Relaxed point defects in Ba2Y2O5 (C2/m)

Each is one defect in a periodic cell, named by the atoms that it adds and removes. Nearby atoms may have rearranged, and its site needn't be the most stable one. Unless it was free, the lattice is the bulk crystal's, which may come from another functional.

One O vacancy (Ba16O39Y16), relaxed in r2SCAN:
71
Lattice="3.9297 -8.5982 -5.8923 -3.9297 -8.5982 5.8923 -20.205 0 11.787" pbc="T T T"
O 1.491 -8.598 -4.267
Y 0.233 -8.598 -2.428
O -0.421 -10.749 -2.254
O -0.421 -6.448 -2.254
Ba -4.49 -8.598 -0.171
O 0 -12.897 0
O 0 -8.598 0
O 0 -4.299 0
Ba -1.698 -15.017 0.127
Ba -1.684 -10.756 0.114
Ba -1.684 -6.44 0.114
Ba -1.698 -2.18 0.127
O -2.469 -12.878 1.618
O -2.455 -8.598 1.558
O -2.469 -4.318 1.618
O -5.749 -12.896 2.247
O -5.744 -8.598 2.214
O -5.749 -4.3 2.247
Y -6.404 -10.751 2.437
Y -6.404 -6.446 2.437
Y -3.689 -8.598 3.348
Y -3.693 -12.896 3.454
Y -9.867 -10.747 3.466
Y -9.867 -6.45 3.466
Y -3.693 -4.301 3.454
O -4.351 -10.733 3.647
O -10.528 -8.598 3.645
O -4.351 -6.463 3.647
O -7.632 -15.041 4.274
O -7.627 -10.738 4.283
O -7.627 -6.458 4.283
O -7.632 -2.155 4.274
Ba -8.418 -12.9 5.764
Ba -8.404 -8.598 5.774
Ba -8.418 -4.296 5.764
O -10.103 -15.044 5.894
O -10.103 -10.743 5.894
O -10.103 -6.453 5.894
O -10.103 -2.153 5.894
Ba -11.787 -12.9 6.023
Ba -11.801 -8.598 6.013
Ba -11.787 -4.296 6.023
O -12.573 -15.041 7.513
O -12.578 -10.738 7.504
O -12.578 -6.458 7.504
O -12.573 -2.155 7.513
O -15.854 -10.733 8.14
O -9.677 -8.598 8.142
O -15.854 -6.463 8.14
Y -16.512 -12.896 8.333
Y -10.338 -10.747 8.321
Y -10.338 -6.45 8.321
Y -16.512 -4.301 8.333
Y -16.516 -8.598 8.439
Y -13.801 -10.751 9.35
Y -13.801 -6.446 9.35
O -14.456 -12.896 9.54
O -14.456 -4.3 9.54
O -14.461 -8.598 9.573
O -17.736 -12.878 10.169
O -17.75 -8.598 10.229
O -17.736 -4.318 10.169
Ba -18.507 -15.017 11.66
Ba -18.521 -10.756 11.673
Ba -18.521 -6.44 11.673
Ba -18.507 -2.18 11.66
Ba -15.715 -8.598 11.958
O -19.784 -10.749 14.041
O -19.784 -6.448 14.041
Y -20.438 -8.598 14.215
O -21.696 -8.598 16.054
